Relaxed structures from a DFT study of Ge on Ni's site at the antiphase boundary on (110) in NiAl (Pm-3m)

They can include metastable forms and reference structures, such as a clean host or a free molecule. Learned potentials proposed many of the starting structures, and made any amorphous part.

A guest at one site (Al72GeNi71), relaxed in r2SCAN:
144
Lattice="0 8.1003 0 -8.5917 0 0 -1.4319 -2.842 24.3886" pbc="T T T"
Al -7.166 0.417 0.949
Al -4.301 0.417 0.948
Al -1.436 0.417 0.948
Al -4.3 4.467 0.949
Ni -8.596 6.49 0.949
Ni -8.597 2.445 0.951
Ni -5.733 2.442 0.952
Ni -2.868 2.44 0.953
Al -7.163 4.467 0.951
Al -1.438 4.466 0.95
Ni -5.734 6.493 0.952
Ni -2.867 6.493 0.951
Ni -8.597 0.413 2.972
Ni -5.735 0.407 2.971
Ni -2.867 0.408 2.971
Al -7.166 2.435 2.973
Al -4.301 2.436 2.969
Al -1.435 2.435 2.973
Ni -8.597 4.46 2.97
Ni -5.733 4.459 2.973
Ni -2.868 4.46 2.974
Al -7.169 6.487 2.972
Al -4.301 6.485 2.966
Al -1.433 6.487 2.972
Al -7.173 0.408 5
Al -4.301 0.411 4.984
Al -1.43 0.409 5
Ni -8.598 2.44 5
Ni -5.73 2.433 4.989
Ni -2.873 2.433 4.99
Al -7.16 4.459 4.989
Al -4.302 4.459 4.998
Al -1.442 4.459 4.989
Ni -8.598 6.473 5.001
Ni -5.731 6.486 4.983
Ni -2.872 6.487 4.984
Ni -5.718 0.415 6.996
Ni -2.887 0.415 6.997
Al -7.154 2.434 7.01
Al -4.302 2.437 7.025
Al -1.448 2.434 7.01
Ni -8.598 4.454 6.997
Ni -5.735 4.468 7.019
Ni -2.869 4.467 7.019
Al -7.164 6.484 7.012
Al -4.301 6.483 7.012
Al -1.439 6.484 7.012
Ni -8.598 0.417 7.058
Al -7.144 0.391 9.012
Al -1.459 0.39 9.012
Ni -8.597 2.464 9.002
Al -7.15 4.44 9.035
Al -4.301 4.434 9.039
Al -1.453 4.44 9.036
Ni -8.597 6.439 9.034
Ni -5.734 6.476 9.036
Ni -2.868 6.476 9.037
Al -4.302 0.387 9.054
Ni -5.742 2.394 9.065
Ni -2.861 2.394 9.065
Al -4.302 2.376 11.045
Al -7.143 2.492 11.033
Al -1.46 2.492 11.033
Ni -8.597 4.439 11.043
Al -7.097 6.348 11.019
Al -1.506 6.349 11.018
Al -4.301 6.495 11.028
Ni -5.769 0.388 11.066
Ni -2.834 0.388 11.067
Ni -5.662 4.426 11.074
Ni -2.94 4.426 11.076
Ge -8.595 0.306 11.32
Ni -7.186 -0.389 13.193
Ni -4.302 -0.354 13.186
Ni -1.414 -0.387 13.191
Al -5.742 1.648 13.24
Al -2.858 1.649 13.239
Ni -7.142 3.699 13.194
Ni -4.302 3.661 13.205
Ni -1.46 3.699 13.194
Al -8.597 5.676 13.237
Al -5.712 5.704 13.244
Al -2.888 5.704 13.244
Al -8.596 1.768 13.369
Al -8.596 -0.368 15.223
Al -5.727 -0.368 15.212
Al -2.873 -0.368 15.211
Ni -4.3 1.657 15.222
Al -8.597 3.702 15.235
Al -5.729 3.683 15.216
Al -2.871 3.683 15.216
Ni -7.155 5.711 15.225
Ni -4.3 5.712 15.23
Ni -1.445 5.71 15.224
Ni -7.14 1.658 15.259
Ni -1.461 1.658 15.259
Ni -7.159 -0.39 17.24
Ni -4.298 -0.396 17.244
Ni -1.44 -0.39 17.24
Ni -7.156 3.664 17.25
Ni -4.3 3.66 17.247
Al -8.596 5.691 17.249
Al -8.596 1.641 17.259
Al -5.724 1.637 17.262
Al -2.876 1.637 17.262
Ni -1.442 3.663 17.25
Al -5.731 5.69 17.253
Al -2.869 5.689 17.252
Al -8.596 -0.388 19.266
Al -5.732 -0.39 19.269
Al -2.868 -0.39 19.27
Ni -7.163 1.636 19.281
Ni -4.299 1.636 19.286
Ni -1.437 1.637 19.28
Al -8.596 3.661 19.271
Al -5.731 3.661 19.273
Al -2.869 3.662 19.273
Ni -7.164 5.686 19.271
Ni -4.3 5.686 19.279
Ni -1.435 5.686 19.27
Al -8.597 -2.415 21.292
Al -5.734 -2.414 21.295
Al -2.867 -2.414 21.293
Ni -7.165 -0.39 21.291
Ni -4.3 -0.388 21.293
Ni -1.435 -0.389 21.292
Al -8.597 1.635 21.297
Al -5.734 1.635 21.299
Al -2.867 1.635 21.3
Ni -7.165 3.661 21.296
Ni -4.301 3.664 21.295
Ni -1.435 3.661 21.295
Ni -7.166 -2.42 23.314
Ni -4.3 -2.42 23.312
Ni -1.436 -2.421 23.312
Al -8.596 -0.396 23.316
Al -5.733 -0.395 23.317
Al -2.868 -0.395 23.316
Ni -7.165 1.631 23.317
Ni -4.301 1.631 23.315
Ni -1.436 1.629 23.321
Al -8.596 3.655 23.316
Al -5.732 3.655 23.319
Al -2.869 3.655 23.316

A guest at one site (Al72GeNi71), relaxed in r2SCAN:
144
Lattice="0 8.1003 0 -8.5917 0 0 -1.4319 -2.842 24.3886" pbc="T T T"
Al -7.167 0.415 0.948
Al -4.301 0.414 0.942
Al -1.435 0.415 0.948
Ni -8.597 2.438 0.937
Ni -5.737 2.441 0.94
Ni -2.865 2.441 0.94
Al -4.301 4.466 0.944
Ni -8.596 6.491 0.948
Al -7.168 4.465 0.95
Al -1.434 4.465 0.95
Ni -5.734 6.49 0.952
Ni -2.868 6.49 0.952
Al -4.301 2.44 2.943
Ni -8.597 0.414 2.976
Ni -5.731 0.414 2.968
Ni -2.871 0.415 2.967
Al -7.171 2.441 2.964
Al -1.431 2.441 2.964
Ni -8.596 4.471 2.985
Ni -5.732 4.463 2.97
Ni -2.871 4.464 2.97
Al -7.165 6.49 2.968
Al -4.301 6.49 2.971
Al -1.437 6.49 2.967
Ni -5.707 2.441 4.95
Ni -2.897 2.442 4.95
Al -7.158 0.414 4.986
Al -4.302 0.413 4.997
Al -1.444 0.414 4.986
Ni -8.598 2.438 5
Al -7.161 4.469 4.993
Al -4.301 4.472 4.998
Al -1.441 4.469 4.993
Ni -8.597 6.491 4.993
Ni -5.734 6.491 4.993
Ni -2.868 6.491 4.993
Al -7.116 2.446 6.94
Al -1.488 2.445 6.941
Ni -8.598 0.399 6.988
Ni -5.734 0.434 7.029
Ni -2.869 0.433 7.028
Al -4.302 2.448 7.024
Ni -8.598 4.485 7.022
Ni -5.732 4.472 7.028
Ni -2.872 4.47 7.029
Al -7.158 6.496 7.012
Al -4.301 6.499 7.012
Al -1.445 6.496 7.012
Ni -8.597 6.493 9.047
Al -7.113 0.336 9.053
Al -1.49 0.336 9.052
Al -4.301 0.441 9.061
Ni -5.765 2.44 9.057
Ni -2.838 2.44 9.057
Ge -8.597 2.457 9.08
Al -4.301 4.438 9.061
Al -7.101 4.553 9.058
Al -1.501 4.553 9.057
Ni -5.677 6.494 9.059
Ni -2.926 6.494 9.06
Al -4.302 2.44 11.039
Al -7.164 6.491 11.049
Al -1.439 6.492 11.049
Ni -8.596 0.416 11.065
Ni -5.729 0.413 11.079
Ni -2.874 0.413 11.08
Al -7.092 2.434 11.143
Al -1.512 2.433 11.143
Ni -8.598 4.445 11.064
Ni -5.733 4.46 11.074
Ni -2.868 4.46 11.074
Al -4.302 6.487 11.058
Ni -7.161 -0.373 13.205
Ni -4.302 -0.381 13.205
Ni -1.44 -0.371 13.205
Ni -7.161 3.679 13.222
Ni -4.301 3.681 13.204
Ni -1.44 3.678 13.223
Al -8.596 5.696 13.24
Al -5.735 5.693 13.244
Al -2.864 5.693 13.244
Al -8.595 1.641 13.252
Al -5.713 1.635 13.275
Al -2.888 1.635 13.276
Al -8.596 -0.385 15.212
Al -5.734 -0.387 15.218
Al -2.866 -0.387 15.217
Ni -7.165 1.643 15.235
Ni -1.435 1.643 15.235
Al -8.596 3.668 15.22
Al -5.729 3.667 15.221
Al -2.872 3.667 15.22
Ni -7.165 5.693 15.229
Ni -4.3 5.692 15.226
Ni -1.435 5.693 15.23
Ni -4.301 1.636 15.251
Ni -7.165 -0.415 17.24
Ni -4.299 -0.416 17.24
Ni -1.433 -0.416 17.238
Ni -7.163 3.636 17.243
Ni -4.299 3.635 17.247
Ni -1.435 3.635 17.242
Al -8.596 1.617 17.256
Al -5.734 1.616 17.259
Al -2.866 1.616 17.259
Al -8.596 5.667 17.253
Al -5.732 5.666 17.252
Al -2.868 5.666 17.252
Al -8.596 -0.405 19.266
Al -5.733 -0.405 19.266
Al -2.867 -0.405 19.265
Ni -7.164 1.619 19.278
Ni -4.3 1.621 19.28
Ni -1.435 1.62 19.277
Al -8.597 3.645 19.269
Al -5.733 3.645 19.269
Al -2.867 3.646 19.27
Ni -7.164 5.67 19.275
Ni -4.3 5.672 19.273
Ni -1.435 5.671 19.274
Al -8.596 -2.424 21.291
Al -5.732 -2.424 21.293
Al -2.869 -2.424 21.291
Ni -7.165 -0.397 21.289
Ni -4.3 -0.396 21.288
Ni -1.437 -0.397 21.289
Al -8.597 1.626 21.293
Al -5.733 1.627 21.296
Al -2.868 1.626 21.293
Ni -7.165 3.653 21.293
Ni -4.3 3.653 21.294
Ni -1.436 3.654 21.298
Ni -7.165 -2.425 23.31
Ni -4.299 -2.426 23.31
Ni -1.436 -2.428 23.309
Al -8.597 -0.401 23.31
Al -5.733 -0.401 23.311
Al -2.868 -0.401 23.31
Ni -7.166 1.623 23.313
Ni -4.299 1.622 23.313
Ni -1.437 1.623 23.312
Al -8.595 3.649 23.316
Al -5.732 3.649 23.316
Al -2.87 3.649 23.316

A guest at one site (Al72GeNi71), relaxed in r2SCAN:
144
Lattice="0 8.1003 0 -8.5917 0 0 -1.4319 -2.842 24.3886" pbc="T T T"
Al -7.168 0.418 0.937
Al -4.301 0.419 0.917
Al -1.434 0.419 0.937
Ni -5.733 2.444 0.945
Ni -2.869 2.445 0.945
Al -7.166 4.469 0.946
Al -4.301 4.468 0.948
Al -1.435 4.469 0.946
Ni -8.597 6.495 0.949
Ni -5.731 6.494 0.944
Ni -2.871 6.494 0.944
Ni -8.596 2.443 0.952
Ni -5.705 0.416 2.927
Ni -2.897 0.416 2.927
Ni -8.597 0.418 2.971
Al -7.165 2.447 2.967
Al -4.301 2.448 2.969
Al -1.436 2.446 2.967
Ni -8.597 4.472 2.974
Ni -5.738 4.466 2.976
Ni -2.864 4.465 2.976
Al -7.163 6.489 2.963
Al -4.301 6.486 2.969
Al -1.439 6.49 2.963
Al -7.103 0.417 4.906
Al -1.5 0.417 4.908
Al -4.302 0.421 5.002
Ni -8.597 2.434 5.01
Ni -5.733 2.442 4.997
Ni -2.871 2.441 4.997
Al -7.164 4.47 4.995
Al -4.301 4.47 4.992
Al -1.439 4.469 4.995
Ni -8.598 6.494 4.995
Ni -5.733 6.498 4.997
Ni -2.87 6.497 4.996
Ge -8.597 0.438 7.024
Ni -5.764 0.433 7.032
Ni -2.842 0.433 7.033
Al -4.302 2.422 7.027
Al -7.102 2.542 7.029
Al -1.501 2.541 7.027
Ni -8.598 4.48 7.036
Ni -5.67 4.485 7.038
Ni -2.934 4.485 7.04
Al -7.111 6.417 7.027
Al -1.492 6.417 7.026
Al -4.302 6.532 7.025
Al -4.301 0.403 9.066
Ni -8.597 2.422 9.05
Ni -5.734 2.424 9.057
Ni -2.87 2.424 9.058
Al -7.166 4.454 9.08
Al -4.302 4.452 9.086
Al -1.437 4.453 9.08
Ni -8.597 6.478 9.059
Ni -5.733 6.481 9.055
Ni -2.87 6.481 9.054
Al -7.106 0.401 9.158
Al -1.497 0.401 9.159
Al -4.301 2.435 11.048
Al -4.301 6.465 11.047
Ni -8.596 0.398 11.081
Ni -5.699 0.391 11.12
Ni -2.901 0.392 11.122
Al -7.165 2.43 11.052
Al -1.437 2.431 11.051
Ni -8.597 4.448 11.09
Ni -5.743 4.447 11.083
Ni -2.861 4.447 11.083
Al -7.166 6.474 11.052
Al -1.437 6.473 11.051
Ni -7.169 -0.376 13.207
Ni -4.301 -0.387 13.221
Ni -1.432 -0.376 13.207
Al -8.596 1.644 13.242
Al -5.727 1.643 13.249
Al -2.872 1.644 13.249
Ni -7.162 3.672 13.207
Ni -4.301 3.68 13.204
Ni -1.439 3.673 13.207
Al -8.596 5.691 13.243
Al -5.735 5.694 13.243
Al -2.865 5.694 13.243
Al -8.596 -0.382 15.213
Al -5.734 -0.383 15.215
Al -2.866 -0.384 15.214
Ni -7.165 1.644 15.226
Ni -4.299 1.642 15.234
Ni -1.436 1.643 15.226
Al -8.596 3.666 15.211
Al -5.732 3.667 15.212
Al -2.868 3.668 15.212
Ni -7.166 5.693 15.227
Ni -4.3 5.693 15.224
Ni -1.434 5.693 15.226
Ni -7.164 -0.413 17.237
Ni -4.299 -0.411 17.238
Ni -1.435 -0.413 17.236
Ni -7.164 3.638 17.236
Ni -4.299 3.64 17.234
Ni -1.435 3.639 17.235
Al -8.596 5.669 17.249
Al -5.732 5.67 17.247
Al -2.868 5.67 17.247
Al -8.596 1.619 17.25
Al -5.733 1.62 17.251
Al -2.866 1.62 17.252
Al -8.596 -0.402 19.263
Al -5.732 -0.402 19.264
Al -2.867 -0.401 19.263
Ni -7.164 1.623 19.274
Ni -4.3 1.623 19.275
Ni -1.436 1.624 19.275
Al -8.596 3.648 19.262
Al -5.732 3.647 19.263
Al -2.868 3.648 19.262
Ni -7.164 5.673 19.269
Ni -4.3 5.673 19.267
Ni -1.436 5.674 19.269
Al -8.597 -2.421 21.285
Al -5.732 -2.422 21.285
Al -2.868 -2.422 21.284
Ni -7.166 -0.394 21.287
Ni -4.299 -0.395 21.288
Ni -1.437 -0.394 21.288
Al -8.596 1.629 21.291
Al -5.732 1.629 21.292
Al -2.869 1.629 21.291
Ni -7.165 3.657 21.286
Ni -4.299 3.655 21.287
Ni -1.437 3.657 21.287
Ni -7.167 -2.423 23.298
Ni -4.297 -2.423 23.298
Ni -1.436 -2.426 23.299
Al -8.598 -0.398 23.312
Al -5.733 -0.397 23.308
Al -2.867 -0.398 23.312
Ni -7.166 1.626 23.313
Ni -4.299 1.627 23.313
Ni -1.436 1.625 23.31
Al -8.598 3.651 23.311
Al -5.733 3.651 23.307
Al -2.867 3.651 23.311

A guest at one site (Al72GeNi71), relaxed in r2SCAN:
144
Lattice="0 8.1003 0 -8.5917 0 0 -1.4319 -2.842 24.3886" pbc="T T T"
Al -7.106 0.419 0.859
Al -4.301 0.42 0.949
Al -1.496 0.418 0.859
Ni -8.596 2.447 0.95
Al -7.162 4.469 0.939
Al -4.301 4.469 0.936
Al -1.44 4.469 0.94
Ni -8.596 6.491 0.949
Ni -5.734 2.442 0.955
Ni -2.868 2.441 0.955
Ni -5.732 6.498 0.953
Ni -2.87 6.498 0.953
Ge -8.597 0.417 2.992
Ni -5.765 0.416 2.982
Ni -2.838 0.416 2.982
Al -4.301 2.413 2.977
Al -7.107 2.53 2.979
Al -1.495 2.53 2.978
Ni -8.597 4.467 2.978
Ni -5.672 4.466 2.98
Ni -2.93 4.466 2.981
Al -7.106 6.405 2.976
Al -1.496 6.405 2.974
Al -4.301 6.522 2.978
Al -4.302 0.422 5.013
Ni -8.598 2.444 5.001
Ni -5.731 2.446 5.001
Ni -2.872 2.445 5
Al -7.165 4.473 5.02
Al -4.301 4.474 5.025
Al -1.439 4.473 5.02
Ni -8.598 6.504 4.996
Ni -5.734 6.501 4.999
Ni -2.869 6.5 4.998
Al -7.101 0.425 5.11
Al -1.503 0.425 5.11
Ni -8.598 0.434 7.046
Al -7.163 2.454 7.039
Al -4.301 2.459 7.034
Al -1.44 2.455 7.038
Ni -8.598 4.482 7.049
Ni -5.741 4.483 7.042
Ni -2.864 4.483 7.043
Al -7.165 6.499 7.037
Al -4.301 6.496 7.032
Al -1.439 6.499 7.037
Ni -5.704 0.433 7.096
Ni -2.9 0.434 7.096
Al -7.169 0.405 9.081
Al -4.301 0.403 9.104
Al -1.434 0.405 9.081
Ni -8.598 2.43 9.056
Ni -5.732 2.429 9.064
Ni -2.871 2.429 9.064
Al -7.166 4.454 9.074
Al -4.301 4.455 9.07
Al -1.438 4.455 9.074
Ni -8.597 6.479 9.054
Ni -5.733 6.479 9.061
Ni -2.87 6.48 9.061
Al -7.167 2.428 11.044
Al -4.301 2.429 11.049
Al -1.436 2.427 11.044
Al -7.167 6.476 11.042
Al -4.302 6.476 11.046
Al -1.436 6.477 11.042
Ni -8.596 0.395 11.087
Ni -5.736 0.396 11.09
Ni -2.865 0.396 11.091
Ni -8.598 4.446 11.079
Ni -5.733 4.447 11.075
Ni -2.868 4.447 11.076
Ni -7.164 -0.38 13.202
Ni -4.301 -0.379 13.202
Ni -1.436 -0.379 13.201
Al -8.596 1.641 13.238
Al -5.732 1.642 13.24
Al -2.868 1.642 13.24
Ni -7.164 3.673 13.199
Ni -4.301 3.675 13.2
Ni -1.436 3.673 13.199
Al -8.596 5.692 13.234
Al -5.733 5.691 13.234
Al -2.867 5.692 13.234
Al -8.596 -0.385 15.205
Al -5.732 -0.385 15.207
Al -2.867 -0.385 15.205
Ni -7.165 1.64 15.222
Ni -4.3 1.64 15.222
Ni -1.435 1.64 15.224
Al -8.596 3.665 15.203
Al -5.732 3.665 15.205
Al -2.868 3.665 15.204
Ni -7.164 5.69 15.217
Ni -4.299 5.69 15.216
Ni -1.436 5.69 15.216
Ni -7.164 -0.413 17.229
Ni -4.298 -0.415 17.229
Ni -1.435 -0.412 17.228
Al -8.595 1.619 17.245
Al -5.732 1.618 17.244
Al -2.869 1.618 17.245
Ni -7.164 3.639 17.228
Ni -4.298 3.637 17.229
Ni -1.435 3.637 17.227
Al -8.597 5.669 17.238
Al -5.732 5.668 17.238
Al -2.867 5.668 17.237
Al -8.597 -0.403 19.257
Al -5.732 -0.402 19.253
Al -2.866 -0.402 19.258
Ni -7.164 1.623 19.27
Ni -4.299 1.622 19.27
Ni -1.436 1.623 19.268
Al -8.598 3.647 19.257
Al -5.732 3.646 19.253
Al -2.866 3.647 19.257
Ni -7.167 5.672 19.255
Ni -4.296 5.673 19.255
Ni -1.436 5.673 19.256
Al -8.6 -2.423 21.277
Al -5.733 -2.422 21.256
Al -2.864 -2.423 21.277
Ni -7.163 -0.396 21.279
Ni -4.302 -0.395 21.28
Ni -1.436 -0.394 21.289
Al -8.596 1.628 21.283
Al -5.733 1.628 21.288
Al -2.869 1.628 21.283
Ni -7.163 3.654 21.279
Ni -4.302 3.655 21.279
Ni -1.436 3.653 21.287
Ni -7.136 -2.424 23.262
Ni -4.329 -2.424 23.262
Ni -1.437 -2.425 23.308
Al -8.593 -0.396 23.304
Al -5.733 -0.393 23.31
Al -2.871 -0.397 23.304
Ni -7.169 1.627 23.309
Ni -4.295 1.626 23.309
Ni -1.437 1.625 23.303
Al -8.594 3.649 23.304
Al -5.733 3.646 23.308
Al -2.871 3.65 23.304

A guest at one site (Al72GeNi71), relaxed in r2SCAN:
144
Lattice="0 8.1003 0 -8.5917 0 0 -1.4319 -2.842 24.3886" pbc="T T T"
Al -7.107 0.333 0.952
Al -1.495 0.333 0.951
Al -4.301 0.448 0.953
Ge -8.596 2.447 0.955
Ni -5.762 2.444 0.956
Ni -2.84 2.444 0.956
Al -4.301 4.44 0.954
Al -7.104 4.556 0.955
Al -1.497 4.556 0.954
Ni -8.597 6.494 0.956
Ni -5.671 6.495 0.956
Ni -2.931 6.495 0.958
Ni -8.597 0.418 2.981
Ni -5.733 0.418 2.981
Ni -2.869 0.417 2.98
Al -4.301 2.441 2.983
Ni -8.597 4.463 2.98
Ni -5.732 4.462 2.983
Ni -2.87 4.462 2.983
Al -7.164 6.492 2.991
Al -4.301 6.492 2.997
Al -1.438 6.492 2.991
Al -7.103 2.443 3.076
Al -1.499 2.442 3.076
Al -7.164 0.42 5.02
Al -4.301 0.417 5.016
Al -1.44 0.419 5.02
Ni -8.597 2.446 5.007
Al -7.164 4.475 5.02
Al -4.301 4.479 5.017
Al -1.439 4.475 5.02
Ni -8.597 6.496 5.011
Ni -5.74 6.498 5.005
Ni -2.864 6.498 5.005
Ni -5.705 2.449 5.054
Ni -2.899 2.448 5.053
Ni -8.598 0.433 7.041
Ni -5.734 0.433 7.049
Ni -2.871 0.433 7.05
Al -7.169 2.452 7.04
Al -1.434 2.452 7.04
Ni -8.598 4.484 7.041
Ni -5.734 4.484 7.05
Al -7.166 6.502 7.034
Al -4.301 6.502 7.03
Al -1.437 6.502 7.034
Al -4.301 2.452 7.061
Ni -2.871 4.484 7.05
Al -7.168 0.405 9.071
Al -4.302 0.404 9.075
Al -1.435 0.405 9.071
Ni -8.597 2.43 9.064
Ni -5.737 2.429 9.066
Ni -2.867 2.43 9.066
Al -7.168 4.455 9.071
Al -4.301 4.456 9.076
Al -1.435 4.456 9.071
Ni -8.597 6.481 9.056
Ni -5.735 6.479 9.053
Ni -2.868 6.48 9.054
Al -7.166 2.429 11.045
Al -4.302 2.428 11.044
Al -1.436 2.429 11.045
Al -7.165 6.478 11.04
Al -4.302 6.479 11.04
Al -1.437 6.479 11.039
Ni -8.596 0.398 11.077
Ni -5.735 0.399 11.075
Ni -2.867 0.398 11.076
Ni -8.597 4.447 11.078
Ni -5.734 4.447 11.078
Ni -2.868 4.447 11.078
Ni -7.165 -0.378 13.194
Ni -4.3 -0.376 13.193
Ni -1.437 -0.378 13.194
Al -8.596 1.642 13.234
Al -5.732 1.642 13.235
Al -2.868 1.642 13.234
Ni -7.164 3.672 13.2
Ni -4.301 3.673 13.199
Ni -1.436 3.672 13.202
Al -8.596 5.691 13.231
Al -5.731 5.692 13.232
Al -2.869 5.691 13.231
Al -8.597 -0.385 15.197
Al -5.732 -0.385 15.197
Al -2.867 -0.385 15.197
Ni -7.165 1.64 15.217
Ni -4.299 1.639 15.217
Ni -1.436 1.64 15.216
Al -8.595 3.665 15.204
Al -5.731 3.665 15.204
Al -2.869 3.665 15.204
Ni -7.164 5.692 15.215
Ni -4.299 5.691 15.215
Ni -1.436 5.691 15.214
Ni -7.166 -0.414 17.216
Ni -4.296 -0.414 17.216
Ni -1.435 -0.415 17.217
Al -8.598 1.618 17.241
Al -5.732 1.619 17.236
Al -2.866 1.618 17.241
Ni -7.164 3.636 17.231
Ni -4.298 3.636 17.231
Ni -1.435 3.636 17.228
Al -8.597 5.667 17.239
Al -5.732 5.666 17.235
Al -2.866 5.667 17.24
Al -8.599 -0.403 19.247
Al -5.732 -0.403 19.227
Al -2.865 -0.403 19.248
Ni -7.162 1.622 19.26
Ni -4.301 1.623 19.26
Ni -1.436 1.624 19.27
Al -8.596 3.647 19.254
Al -5.732 3.647 19.258
Al -2.867 3.647 19.254
Ni -7.163 5.672 19.26
Ni -4.301 5.672 19.26
Ni -1.436 5.673 19.267
Ni -7.136 -0.396 21.237
Ni -4.329 -0.395 21.237
Al -8.594 -2.425 21.278
Al -5.733 -2.428 21.283
Al -2.871 -2.425 21.278
Ni -1.437 -0.396 21.282
Al -8.594 1.631 21.281
Al -5.733 1.634 21.285
Al -2.87 1.63 21.28
Ni -7.169 3.655 21.285
Ni -4.295 3.655 21.285
Ni -1.436 3.655 21.28
Al -8.535 -0.399 23.219
Al -2.93 -0.4 23.22
Ni -7.163 -2.421 23.312
Ni -4.302 -2.421 23.312
Ni -1.436 -2.424 23.309
Al -5.733 -0.398 23.313
Ni -7.165 1.624 23.314
Ni -4.3 1.623 23.313
Ni -1.437 1.623 23.315
Al -8.595 3.651 23.304
Al -5.733 3.651 23.3
Al -2.87 3.651 23.304
